Relaxed crystal structures

Pb2Ge(SeO3)4 (P21/c), relaxed in r2SCAN:
{"group": "P2_1/c", "cell": {"a": 9.015, "b": 6.691, "c": 9.313, "beta": 96.36}, "sites": [["Pb", "4e", 0.4619, 0.2373, 0.0966], ["Ge", "2a", 0, 0, 0], ["Se", "4e", 0.1586, 0.1887, 0.2949], ["Se", "4e", 0.2389, 0.6896, 0.1316], ["O", "4e", 0.0338, 0.1177, 0.8236], ["O", "4e", 0.1268, 0.1922, 0.1069], ["O", "4e", 0.1685, 0.6666, 0.4841], ["O", "4e", 0.3228, 0.1918, 0.8129], ["O", "4e", 0.3476, 0.6372, 0.7246], ["O", "4e", 0.371, 0.5624, 0.0487]]}

PbB4O7 (Pmn21), relaxed in r2SCAN:
{"group": "Pmn2_1", "cell": {"a": 10.858, "b": 4.459, "c": 4.248}, "sites": [["Pb", "2a", 0, 0.304, 0.99], ["B", "4b", 0.3779, 0.174, -0.0173], ["B", "4b", 0.2485, 0.6767, 0.9555], ["O", "2a", 0, 0.7359, 0.3754], ["O", "4b", 0.3554, 0.8608, 0.9091], ["O", "4b", 0.3633, 0.2304, 0.3146], ["O", "4b", 0.2194, 0.6281, 0.3098]]}

PbBe4HfO7 (P63mc), relaxed in r2SCAN:
{"group": "P6_3mc", "cell": {"a": 5.564, "c": 9.129}, "sites": [["Pb", "2b", "1/3", "2/3", 0.625], ["Hf", "2b", "1/3", "2/3", -0.0079], ["Be", "2a", 0, 0, 0.0565], ["Be", "6c", 0.166, 0.834, 0.3035], ["O", "2a", 0, 0, 0.3711], ["O", "6c", 0.4931, 0.5069, 0.3557], ["O", "6c", 0.1575, 0.8425, 0.1229]]}

PbBe2Si2O7 (Pmn21), relaxed in r2SCAN:
{"group": "Pmn2_1", "cell": {"a": 11.623, "b": 4.859, "c": 4.624}, "sites": [["Pb", "2a", 0, 0.3059, 0], ["Si", "4b", 0.3723, 0.173, 0.9534], ["Be", "4b", 0.2493, 0.6668, 0.9378], ["O", "2a", 0, 0.7169, 0.3386], ["O", "4b", 0.3641, 0.8501, 0.8689], ["O", "4b", 0.3659, 0.2211, 0.2957], ["O", "4b", 0.2238, 0.6373, 0.2899]]}

PbAl2O4 (Ama2), relaxed in r2SCAN:
{"group": "Ama2", "cell": {"a": 8.558, "b": 8.985, "c": 5.135}, "sites": [["Pb", "4b", 0.25, 0.0192, 0.97], ["Al", "8c", 0.0555, 0.3383, -0.0041], ["O", "4a", 0, 0, 0.3336], ["O", "8c", 0.0558, 0.1846, 0.7827], ["O", "4b", 0.25, 0.3538, 0.1078]]}

PbAl2O(BO3)2 (R-3c), relaxed in r2SCAN:
{"group": "R-3c", "cell": {"a": 4.937, "c": 48.242}, "sites": [["Pb", "6b", 0, 0, 0], ["Al", "12c", 0, 0, 0.2152], ["B", "12c", 0, 0, 0.1324], ["O", "6a", 0, 0, 0.25], ["O", "36f", 0.0296, 0.4262, 0.0332]]}

BaPbAl4O8 (Pmn21), relaxed in r2SCAN:
{"group": "Pmn2_1", "cell": {"a": 8.634, "b": 9.142, "c": 5.13}, "sites": [["Pb", "2a", 0, 0.7685, 0], ["Ba", "2a", 0, 0.2556, 0.4708], ["Al", "4b", 0.1909, 0.9227, 0.4546], ["Al", "4b", 0.1995, 0.4169, 0.9697], ["O", "4b", 0.2263, 0.7472, 0.3365], ["O", "2a", 0, 0.9567, 0.3451], ["O", "2a", 0, 0.3939, 0.9294], ["O", "4b", 0.199, 0.9414, 0.7955], ["O", "4b", 0.2317, 0.4293, 0.3056]]}

PbBe2(PO4)2 (P21/c), relaxed in r2SCAN:
{"group": "P2_1/c", "cell": {"a": 8.086, "b": 9.046, "c": 8.415, "beta": 90.1}, "sites": [["Pb", "4e", 0.2438, 0.0924, 0.3939], ["Be", "4e", 0.0718, 0.4176, 0.2735], ["Be", "4e", 0.576, 0.1934, 0.0649], ["P", "4e", 0.4363, 0.413, 0.269], ["P", "4e", 0.9341, 0.196, 0.0681], ["O", "4e", 0.9813, 0.0874, 0.2024], ["O", "4e", 0.5159, 0.0731, 0.1972], ["O", "4e", 0.9528, 0.3561, 0.1309], ["O", "4e", 0.5543, 0.3598, 0.1375], ["O", "4e", 0.0619, 0.3207, 0.433], ["O", "4e", 0.4443, 0.316, 0.4177], ["O", "4e", 0.7611, 0.1674, 0.0063], ["O", "4e", 0.2587, 0.3985, 0.2008]]}

PbBe2BPO7 (Pc), relaxed in r2SCAN:
{"group": "Pn", "cell": {"a": 11.367, "b": 4.696, "c": 4.519, "beta": 90.53}, "sites": [["Pb", "2a", 0.985, 0.231, 0.98], ["B", "2a", 0.3798, 0.1721, 0.9766], ["P", "2a", 0.6341, 0.189, 0.9681], ["Be", "2a", 0.2682, 0.6608, 0.9508], ["Be", "2a", 0.7722, 0.6911, 0.9656], ["O", "2a", 0.513, 0.2816, 0.8516], ["O", "2a", 0.3748, 0.876, 0.8936], ["O", "2a", 0.652, 0.8743, 0.8925], ["O", "2a", 0.3827, 0.2115, 0.2876], ["O", "2a", 0.6452, 0.2375, 0.3001], ["O", "2a", 0.3006, 0.355, 0.8141], ["O", "2a", 0.7335, 0.3677, 0.8159]]}

PbZn2(PO4)2 (P21/c), relaxed in r2SCAN:
{"group": "P2_1/c", "cell": {"a": 8.458, "b": 9.601, "c": 8.949, "beta": 91.42}, "sites": [["Pb", "4e", 0.253, 0.0921, 0.3911], ["Zn", "4e", 0.0747, 0.4288, 0.282], ["Zn", "4e", 0.5883, 0.1829, 0.0497], ["P", "4e", 0.4438, 0.4134, 0.2502], ["P", "4e", 0.9563, 0.2059, 0.0662], ["O", "4e", 1.0087, 0.1149, 0.202], ["O", "4e", 0.4951, 0.0534, 0.1893], ["O", "4e", 0.9418, 0.3593, 0.1148], ["O", "4e", 0.5566, 0.3714, 0.1251], ["O", "4e", 0.0884, 0.3035, 0.4493], ["O", "4e", 0.4399, 0.3051, 0.3771], ["O", "4e", 0.8021, 0.1488, -0.0022], ["O", "4e", 0.276, 0.4241, 0.178]]}
